Relaxed structures from a DFT study of a free-standing 4.05 nm thick (111) film of Au (Fm-3m); 17 atomic layers

They can include metastable forms, forms that only their symmetry keeps from distorting, and reference structures, such as a clean host or a free molecule. Many lattices were held, and may come from another functional.

A film (17 Au atoms), relaxed in PBEsol:
17
Lattice="2.9184 0 0 1.4592 2.5274 0 0 0 53.1" pbc="T T F"
Au 1.474 0.848 7.979
Au 0.014 0.006 10.314
Au 2.931 1.691 12.618
Au 1.469 0.848 14.933
Au 0.007 0.005 17.253
Au 2.923 1.689 19.575
Au 1.46 0.846 21.897
Au 2.916 0.002 24.22
Au 2.912 1.687 26.546
Au 1.45 0.845 28.868
Au 2.906 0.003 31.191
Au 2.904 1.69 33.513
Au 1.443 0.851 35.837
Au 2.901 0.012 38.155
Au 2.901 1.7 40.469
Au 1.441 0.86 42.773
Au 2.9 0.019 45.111

A film (17 Au atoms), relaxed in PBEsol:
17
Lattice="2.9184 0 0 1.4592 2.5274 0 0 0 53.1" pbc="T T F"
Au 1.459 0.842 8.037
Au 0 0 10.372
Au 2.918 1.685 12.674
Au 1.459 0.842 14.984
Au 0 0 17.296
Au 2.918 1.685 19.61
Au 1.459 0.842 21.923
Au 0 0 24.236
Au 2.918 1.685 26.55
Au 1.459 0.842 28.864
Au 0 0 31.177
Au 2.918 1.685 33.49
Au 1.459 0.842 35.804
Au 0 0 38.116
Au 2.918 1.685 40.426
Au 1.459 0.842 42.728
Au 0 0 45.063

A film (17 Au atoms), relaxed in r2SCAN:
17
Lattice="2.9184 0 0 1.4592 2.5274 0 0 0 53.1" pbc="T T F"
Au 1.459 0.842 7.58
Au 0 0 9.989
Au 2.918 1.685 12.353
Au 1.459 0.842 14.716
Au 0 0 17.086
Au 2.918 1.685 19.451
Au 1.459 0.842 21.82
Au 0 0 24.183
Au 2.918 1.685 26.55
Au 1.459 0.842 28.917
Au 0 0 31.28
Au 2.918 1.685 33.649
Au 1.459 0.842 36.014
Au 0 0 38.384
Au 2.918 1.685 40.747
Au 1.459 0.842 43.111
Au 0 0 45.52
